Relaxed structures: amorphous Sn13Te82Se5

A learned potential made each cell by melting and quenching, and DFT then relaxed it at 0 K.

A cell of the glass, with its volume free (5 Se, 13 Sn and 82 Te atoms), relaxed in r2SCAN+rVV10:
100
Lattice="15.2532 0 0 0 15.2532 0 0 0 15.2532" pbc="T T T"
Te 2.943 11.824 0.01
Te 6.395 14.404 0.014
Te 0.597 2.087 0.084
Te 7.433 3.495 0.058
Sn 14.797 9.278 0.188
Te 11.755 2.084 0.674
Te 14.774 6.407 0.718
Te 12.038 6.069 0.754
Te 2.479 9.161 0.873
Te 9.48 13.801 0.934
Sn 10.406 9.72 1.149
Te 4.627 3.668 1.187
Te 1.03 13.473 1.561
Sn 5.589 8.118 1.652
Te 11.827 12.196 1.752
Te 1.856 3.467 2.194
Te 9.021 3.299 2.453
Se 8.009 7.188 2.451
Te 6.204 0.909 2.695
Te 8.029 11.123 2.682
Te 3.797 14.605 2.819
Se 15.001 0.347 2.989
Te 11.588 7.915 3.024
Te 13.937 10.012 3.001
Te 13.876 3.533 3.45
Te 5.231 10.444 3.485
Se 11.203 0.618 3.585
Te 0.84 11.762 3.841
Te 4.289 6.474 3.885
Te 7.117 4.541 4.069
Te 2.577 8.77 4.112
Te 14.208 6.133 4.32
Sn 1.924 1.218 4.368
Sn 13.169 14.18 4.445
Te 11.391 2.891 4.754
Sn 8.369 7.653 5.03
Te 5.632 2.365 5.129
Te 9.09 10.437 5.245
Te 6.34 13.533 5.745
Te 9.152 14.292 5.95
Te 10.676 6.27 6.141
Te 13.471 9.188 6.21
Te 5.751 7.142 6.325
Sn 6.024 10.544 6.327
Te 3.548 12.407 6.274
Sn 8.185 1.96 6.738
Te 0.536 3.312 6.803
Te 0.566 10.552 6.81
Te 0.864 14.396 6.771
Te 13.652 0.42 6.898
Te 2.318 8.402 6.922
Te 3.057 4.479 7.105
Te 13.816 5.35 7.1
Te 10.955 2.339 8.41
Se 7.561 4.39 8.515
Te 6.112 0.998 8.682
Sn 10.106 5.243 8.718
Sn 6.653 13.392 8.655
Te 9.563 13.722 8.735
Te 13.173 8.503 8.909
Te 9.228 9.631 8.943
Te 3.821 12.709 9.096
Te 1.978 0.127 9.234
Te 5.751 6.808 9.375
Te 11.798 10.847 9.364
Te -0.001 2.119 9.743
Sn 2.823 3.729 9.926
Te 1.516 6.248 9.913
Te 12.777 4.586 10.006
Te 4.602 9.332 10.027
Te 14.644 12.42 10.193
Te 9.751 7.499 10.607
Sn 7.087 2.833 10.699
Te 9.885 1.809 10.916
Te 7.054 11.304 11.042
Te 12.747 14.195 11.118
Te 9.04 13.193 11.834
Te 13.133 6.706 11.858
Te 7.034 6.354 11.98
Te 4.951 12.973 12.045
Te 14.454 0.824 12.197
Te 3.614 0.782 12.269
Te 0.849 9.459 12.341
Te 0.589 6.264 12.526
Sn 6.888 15.197 12.472
Te 9.881 4.276 12.613
Te 3.596 9.054 12.627
Te 0.974 12.336 12.632
Te 5.066 4.488 12.712
Te 12.188 11.191 13.007
Te 1.916 2.977 13.116
Te 12.372 3.895 13.808
Te 8.768 9.506 14.079
Te 10.599 0.13 14.241
Se 12.134 8.972 14.329
Te 13.891 12.536 14.736
Te 8.415 6.091 14.76
Te 4.132 6.036 14.956
Te 6.427 10.427 15.106
Te 3.638 15.153 15.068

A cell of the glass, with its volume free (5 Se, 13 Sn and 82 Te atoms), relaxed in r2SCAN+rVV10:
100
Lattice="15.2408 0 0 0 15.2408 0 0 0 15.2408" pbc="T T T"
Te 4.978 10.502 -0.001
Te 2.923 5.655 0.126
Te 11.514 11.247 0.147
Te 2.339 9.373 0.425
Te 0.597 11.54 0.355
Te 1.256 15.002 0.445
Te 5.587 1.768 0.545
Te 12.967 3.443 0.874
Te 8.643 7.202 0.9
Te 13.819 14.667 1
Te 9.972 0.183 1.231
Sn 5.951 6.108 1.273
Sn 10.272 3.053 1.867
Te 9.493 10.766 1.958
Te 2.405 3.748 2.103
Te 3.944 13.152 2.078
Te 6.683 12.802 2.514
Se 10.276 6.07 2.618
Te 5.041 8.43 2.981
Te 14.933 7.072 3.088
Te 3.523 0.342 3.519
Te 11.605 9.673 3.51
Se 6.604 4.53 3.566
Te 14.619 4.41 3.779
Te 1.408 11.855 3.881
Te 9.503 14.929 3.946
Te 6.699 0.246 4.041
Te 3.512 6.522 4.298
Te 12.24 12.496 4.323
Sn 8.41 6.079 4.43
Te 14.963 0.843 4.586
Te 10.786 2.505 4.628
Te 7.478 8.739 4.556
Te 12.319 4.817 5.33
Te 1.105 7.721 5.355
Te 14.473 11.393 5.616
Sn 1.816 14.211 5.612
Sn 3.859 2.589 5.767
Te 10.319 8.832 5.871
Te 12.746 15.049 6
Te 6.818 2.268 6.119
Te 9.201 12.043 6.152
Te 5.025 12.626 6.215
Te 3.308 10.436 6.509
Sn 5.383 6.458 6.653
Te 9.538 5.755 7.004
Te 13.808 8.031 7.032
Se 3.355 4.749 7.321
Te 7.235 10.933 7.786
Se 3.188 1.15 7.968
Te 10.356 13.763 8.04
Te 15.086 2.072 8.132
Te 7.186 0.435 8.19
Te 12.267 2.746 8.176
Te 14.947 5.886 8.361
Te 4.423 8.666 8.384
Te 14.179 14.345 8.388
Te 7.276 4.74 8.469
Te 15.234 10.059 8.561
Te 12.655 11.88 8.552
Sn 4.666 14.168 8.785
Te 9.289 9.358 8.957
Sn 4.504 3.225 9.302
Te 1.658 12.512 9.487
Te 12.482 5.375 9.678
Te 11.377 0.949 10.19
Sn 8.624 2.095 10.683
Te 12.609 8.207 10.703
Te 0.191 2.158 10.869
Te 9.549 4.962 10.903
Te 4.553 6.274 10.867
Te 2.706 10.42 11.039
Te 2.354 4.178 11.071
Te 7.768 8.712 11.18
Te 11.245 11.256 11.216
Te 7.734 13.713 11.168
Te 5.27 11.583 11.416
Se 5.432 1.494 11.748
Te 0.084 13.712 11.711
Te 3.107 0.19 11.84
Te 0.461 7.518 11.974
Te 10.264 13.703 12.352
Te 6.597 5.006 12.95
Te 3.158 7.78 12.864
Te 14.574 11.391 13.11
Sn 11.44 7.831 13.169
Te 9.489 9.92 13.226
Te 4.086 13.284 13.313
Te 12.544 2.665 13.481
Te 10.653 5.156 13.48
Te 9.184 1.42 13.606
Sn 4.26 3.356 13.621
Te 13.075 15.039 13.615
Sn 6.71 15.109 13.639
Te 14.728 6.306 14.236
Te 6.18 8.184 14.156
Te 1.293 2.46 15.133
Te 7.624 12.585 15.149
Sn 7.836 3.555 15.197
Te 13.192 8.621 15.184

A cell of the glass, with its volume free (5 Se, 13 Sn and 82 Te atoms), relaxed in r2SCAN+rVV10:
100
Lattice="15.1982 0 0 0 15.1982 0 0 0 15.1982" pbc="T T T"
Te 11.064 4.233 0.139
Te 8.045 5.31 0.109
Te 1.114 7.758 0.226
Se 8.397 14.947 0.341
Se 4.172 0.43 0.704
Te 5.463 6.359 0.849
Te 6.377 11.217 0.85
Sn 11.418 1.547 1.318
Te 1.766 5.349 1.386
Te 3.577 11.513 1.4
Te 0.124 14.24 1.383
Te 0.289 11.494 1.658
Te 6.879 1.758 1.876
Te 9.459 8.3 2.115
Te 10.064 11.281 2.185
Se 13.964 2.096 2.396
Te 9.522 5.198 2.832
Sn 2.723 14.435 2.819
Te 13.72 4.764 2.869
Te 11.563 13.956 2.865
Te 12.959 7.929 3.007
Te 7.708 12.763 3.118
Te 5.372 3.82 3.207
Te 9.172 2.284 3.453
Te 6.346 8.009 3.496
Te 2.109 2.08 3.924
Te 4.126 10.75 4.23
Te 5.653 14.861 4.219
Sn 1.139 5.416 4.328
Te 10.648 8.699 4.631
Te 9.523 14.579 4.622
Te 15.128 8.192 4.736
Sn 13.083 1.147 4.873
Te 1.725 11.953 4.859
Sn 7.38 5.237 4.983
Te 12.127 4.305 5.178
Te 4.103 7.548 5.186
Te 12.722 12.012 5.349
Te 7.682 9.806 5.544
Sn 4.723 2.375 5.68
Se 14.406 13.905 5.802
Te 0.542 1.696 6.217
Te 7.927 2.646 6.3
Te 4.908 13.301 6.476
Te 5.066 5.4 6.816
Te 14.522 4.566 6.882
Te 9.613 6.303 7.019
Te 13.799 7.298 7.325
Te 7.599 12.389 7.536
Te 1.863 11.142 7.573
Te 13.825 10.742 7.707
Te 7.631 8.122 7.794
Te 1.781 7.998 8.028
Te 11.479 2.174 8.051
Te 11.248 9.574 8.072
Te 11.086 14.219 8.118
Te 2.05 4.98 8.368
Sn 14.196 13.917 8.668
Te 5.075 15.098 8.678
Te 7.854 14.979 8.767
Te 6.803 3.43 8.861
Te 4.299 8.811 9.136
Te 1.826 13.756 9.146
Te 10.035 11.754 9.228
Te 14.113 1.598 9.314
Te 8.58 5.462 9.576
Te 12.827 5.994 10.026
Te 1.651 1.079 10.618
Te 10.188 2.26 10.558
Te 5.058 6.603 10.613
Te 14.712 10.122 10.878
Te 1.277 4.406 10.992
Sn 11.449 14.89 10.997
Sn 0.039 7.201 11.257
Te 6.148 11.605 11.371
Te 13.639 13.078 11.399
Te 7.969 9.515 11.527
Te 11.021 7.254 11.754
Te 3.571 10.636 11.782
Sn 11.852 10.111 11.972
Te 8.992 13.626 11.987
Te 5.849 0.876 12.123
Te 7.41 4.629 12.547
Te 12.356 3.56 12.828
Te 3.311 6.763 12.76
Te 0.711 0.264 13.145
Te 4.986 3.353 13.051
Sn 8.64 1.111 13.189
Te 14.886 4.19 13.822
Te 2.978 12.538 13.823
Te 12.236 0.56 13.899
Te 9.23 9.614 13.995
Te 13.895 7.03 14.05
Te 0.165 10.821 14.061
Te 4.887 8.479 14.329
Sn 5.767 13.808 14.292
Se 12.981 9.712 14.489
Te 2.319 1.861 14.694
Sn 9.583 12.507 14.679
Te 12.365 13.061 14.768

A cell of the glass, with its volume free (5 Se, 13 Sn and 82 Te atoms), relaxed in r2SCAN+rVV10:
100
Lattice="15.1748 0 0 0 15.1748 0 0 0 15.1748" pbc="T T T"
Te 14.178 13.09 0.05
Te 8.21 6.313 0.102
Te 8.206 1.97 0.298
Sn 3.93 3.679 0.508
Te 0.691 8.053 0.606
Te 2.626 10.157 0.566
Te 12.279 1.745 0.712
Se 5.032 1.28 0.776
Te 11.45 7.322 0.862
Te 5.256 11.994 1.091
Te 8.795 10.917 1.301
Te 1.277 3.048 1.493
Te 12.573 4.462 1.774
Sn 5.883 7.361 1.831
Sn 7.89 4.126 2.108
Te 1.486 12.255 2.315
Se 5.342 4.796 2.691
Te 1.794 6.473 2.746
Te 13.675 9.369 2.725
Te 2.831 0.746 3.132
Te 13.529 0.899 3.269
Te 3.707 8.747 3.342
Te 12.485 13.388 3.446
Te 10.401 4.481 3.604
Te 8.094 7.723 3.659
Te 9.607 13.787 3.68
Te 5.464 11.415 3.905
Te 6.618 14.274 3.871
Te 11.353 10.544 4.002
Te 10.173 1.438 4.074
Te 7.442 2.005 4.211
Te 0.599 10.403 4.246
Sn 13.567 6.537 4.357
Te 0.837 14.521 4.554
Te 2.256 4.445 5.217
Te 3.938 2.167 5.378
Te 4.503 7.408 5.73
Te 11.243 7.668 5.821
Te 7.388 5.029 6.046
Te 2.92 13.002 5.968
Te 12.984 3.888 6.099
Sn 7.108 8.867 6.113
Te 8.778 11.299 6.112
Te 0.46 7.603 6.234
Sn 12.797 10.25 6.527
Te 13.367 13.32 6.513
Te 5.774 14.734 6.611
Te 5.435 10.924 7.337
Te 8.459 0.217 7.427
Te 0.884 1.442 7.544
Sn 0.313 4.38 7.473
Te 3.282 9.179 7.611
Te 5.82 3.411 7.724
Te 11.491 5.62 7.701
Te 11.703 0.42 7.963
Te 7.867 6.992 8.074
Te 10.445 10.716 8.246
Te 3.75 5.155 8.391
Te 14.513 8.594 8.579
Te 2.415 13.609 8.626
Te 9.917 2.448 9.212
Te 14.13 12.782 9.209
Te 4.534 0.11 9.471
Sn 14.321 0.58 9.655
Te 8.228 13.722 9.823
Sn 11.233 13.116 9.923
Sn 2.416 2.207 10.087
Te 0.903 6.738 10.185
Te 7.624 9.273 10.294
Te 2.207 10.917 10.321
Te 14.46 3.407 10.536
Te 4.99 5.692 10.869
Te 11.334 4.239 10.994
Te 8.715 5.311 11.225
Se 1.184 0.036 11.312
Se 6.445 2.103 11.439
Te 5.166 8.407 11.356
Te 4.776 11.788 11.587
Sn 8.842 0.912 11.696
Te 11.986 0.107 11.901
Te 9.787 7.838 11.877
Te 1.629 8.661 12.023
Te 11.078 11.131 12.097
Te 13.646 9.875 12.442
Te 7.803 12.064 12.402
Te 0.035 12.161 12.859
Se 3.201 2.78 13.109
Te 14.068 2.693 13.334
Sn 5.232 0.844 13.36
Te 12.129 6.694 13.395
Te 3.7 13.592 13.44
Te 6.181 5.078 13.799
Te 10.214 2.917 13.88
Sn 1.337 0.971 13.982
Te 7.816 14.366 14
Te 11.636 14.145 14.373
Te 0.058 4.861 14.737
Te 3.852 6.471 14.718
Te 6.52 9.801 15.146
Te 10.973 10.052 15.149

A cell of the glass, with its volume free (5 Se, 13 Sn and 82 Te atoms), relaxed in r2SCAN+rVV10:
100
Lattice="15.1731 0 0 0 15.1731 0 0 0 15.1731" pbc="T T T"
Te 0.496 8.878 0.209
Te 10.191 0.527 0.302
Te 6.11 12.83 0.311
Te 0.29 3.072 0.846
Te 12.047 8.168 0.804
Te 3.751 2.606 1.228
Te 6.394 3.522 1.229
Te 1.466 11.896 1.176
Sn 13.864 12.289 1.204
Te 2.633 14.516 1.29
Te 12.812 3.575 1.41
Te 9.387 4.754 1.847
Se 13.734 14.811 1.75
Te 10.476 10.587 2.075
Te 9.299 13.595 2.092
Te 4.747 11.191 2.162
Te 3.33 5.889 2.355
Te 0.629 5.358 2.674
Te 6.433 8.066 2.739
Sn 6.631 0.069 2.824
Te 9.004 7.154 3.276
Te 2.806 8.466 3.494
Te 12.868 11.043 3.464
Te 12.607 2.017 3.755
Te 6.486 3.972 4.048
Sn 7.194 11.142 4.027
Te 4.194 1.757 4.098
Te 2.102 14.969 4.088
Te 12.07 6.168 4.193
Te 8.457 1.855 4.36
Te 0.992 11.423 4.503
Te 10.556 14.684 4.662
Sn 3.818 12.495 4.766
Se 6.343 13.657 4.934
Te 0.784 3.169 5.144
Sn 5.032 7.871 5.324
Te 0.766 7.275 5.399
Te 11.93 3.797 5.844
Se 5.34 10.484 5.972
Te 12.484 8.15 6.05
Te 3.571 5.029 6.334
Te 9.128 12.766 6.412
Te 9.778 8.956 6.501
Te 8.39 6.518 6.589
Te 14.015 14.586 6.625
Te 14.734 4.922 6.857
Te 4.576 1.098 7.145
Te 11.672 11.708 7.077
Te 11.583 0.764 7.188
Te 8.931 2.703 7.234
Te 6.015 3.826 7.245
Te 0.252 10.96 7.164
Te 2.976 13.769 7.255
Te 0.5 1.442 7.476
Te 1.645 8.608 7.719
Sn 7.456 0.09 8.373
Sn 7.646 10.925 8.509
Te 2.295 5.463 8.708
Te 5.862 8.625 8.861
Te 11.884 5.524 8.96
Te 7.784 6.49 9.349
Te 3.617 12.09 9.46
Te 13.6 2.558 9.693
Te 13.205 9.137 9.741
Te 9.698 3.987 9.83
Te 10.74 7.92 10.007
Sn 11.849 11.937 9.995
Te 4.729 3.768 10.096
Te 6.19 12.82 10.214
Te 10.016 14.754 10.161
Te 6.954 2.024 10.602
Te 14.345 14.052 10.725
Te 1.687 0.169 10.823
Te 9.389 10.599 10.805
Te 4.333 7.594 11.115
Te 0.799 2.798 11.294
Se 0.881 10.3 11.406
Te 0.481 6.217 11.61
Te 5.186 0.287 12.225
Sn 3.483 10.285 12.152
Te 8.857 13.387 12.335
Te 12.822 2.862 12.532
Sn 14.264 8.677 12.711
Te 3.583 3.221 12.778
Te 7.486 4.811 12.92
Sn 0.42 12.536 12.923
Te 6.476 8.815 12.965
Sn 12.35 14.963 12.988
Te 2.726 5.949 13.24
Se 10.346 2.704 13.309
Te 12.803 11.878 13.793
Te 7.676 0.28 13.938
Te 10.161 8.307 13.938
Te 3.834 13.315 13.869
Te 12.832 5.891 14.189
Sn 9.967 5.248 14.269
Te 6.225 6.529 14.637
Te 14.727 0.352 14.685
Te 3.162 8.939 14.714
Te 8.328 10.235 14.846

A cell of the glass, with its volume free (5 Se, 13 Sn and 82 Te atoms), relaxed in r2SCAN+rVV10:
100
Lattice="15.1332 0 0 0 15.1332 0 0 0 15.1332" pbc="T T T"
Te 14.002 3.14 0.05
Te 6.853 12.476 0.003
Te 2.605 1.803 0.446
Te 6.864 4.385 0.358
Te 10.166 6.176 0.376
Te 1.73 11.167 0.494
Te 11.766 8.385 0.623
Te 1.331 6.874 0.721
Te 4.263 10.006 1.176
Te 4.263 14.937 1.703
Te 4.27 7.024 2.105
Te 9.743 2.623 2.173
Te 4.873 4.145 2.242
Te 12.62 4.515 2.153
Te 7.546 8.536 2.163
Te 9.882 10.013 2.165
Te 12.44 12.497 2.228
Te 11.769 0.25 2.365
Te 0.548 1.854 2.522
Te 7.822 0.41 2.585
Te 1.484 13.142 2.599
Te 6.43 12.692 3.112
Te 15.059 8.633 3.2
Sn 14.825 5.836 3.354
Te 8.373 6.362 3.714
Te 1.792 3.934 3.952
Sn 9.234 13.264 4.147
Te 14.598 11.944 4.152
Te 4.057 1.136 4.341
Te 3.551 10.973 4.284
Sn 11.979 9.453 4.448
Se 12.972 1.005 4.481
Te 11.475 6.475 4.74
Te 9.48 3.159 4.962
Te 6.949 1.874 5.111
Te 5.58 9.292 5.325
Te 1.918 14.995 5.565
Se 6.884 13.306 5.718
Te 2.813 6.585 5.784
Se 9.715 10.558 5.783
Sn 10.756 0.374 5.897
Te 13.899 5.741 6.118
Sn 0.38 8.346 6.19
Te 1.617 11.119 6.278
Te 7.929 7.08 6.396
Sn 1.726 2.451 6.938
Te 12.885 13.423 7.019
Se 13.183 9.529 7.095
Sn 7.133 11.014 7.264
Te 6.101 5.278 7.35
Te 3.871 8.846 7.713
Te 14.138 1.885 7.776
Sn 10.893 11.452 7.942
Te 7.995 3.204 8.024
Sn 11.697 7.44 8.02
Te 1.981 5.186 8.103
Te 4.288 14.304 8.319
Te 4.188 2.037 8.488
Te 8.682 13.372 8.585
Te 10.461 1.216 8.673
Te 11.939 3.687 9.05
Te 4.723 11.278 9.004
Te 1.264 8.307 9.187
Te 15.053 10.865 9.526
Te 1.537 14.477 9.451
Te 8.159 8.928 9.849
Te 12.947 13.334 9.794
Te 9.36 4.934 9.899
Te 13.573 6.263 9.998
Te 11.094 9.383 10.209
Te 14.079 0.776 10.496
Te 5.315 8.228 10.713
Te 0.957 3.467 10.786
Sn 2.877 1.349 11.246
Te 1.72 12.093 11.318
Te 5.005 14.215 11.27
Te 5.089 5.51 11.445
Te 9.193 13.365 11.353
Te 6.91 1.409 11.692
Te 11.364 6.841 11.743
Sn 2.097 6.047 11.785
Sn 7.298 11.076 11.753
Te 8.583 3.775 12.379
Te 14.298 9.217 12.666
Te 12.572 3.54 12.83
Te 1.98 9.437 12.931
Te 10.756 1.465 12.959
Te 4.8 2.684 12.996
Te 11.605 12.234 13.068
Te 8.641 7.35 13.339
Te 12.958 14.742 13.29
Te 5.073 9.26 13.516
Te 1.513 0.053 13.659
Te 9.252 10.033 13.671
Te 14.215 6.757 14.082
Te 4.409 13.622 14.134
Se 2.651 5.093 14.288
Sn 5.064 6.384 14.386
Te 13.563 11.168 14.979
Te 8.856 14.389 15.106
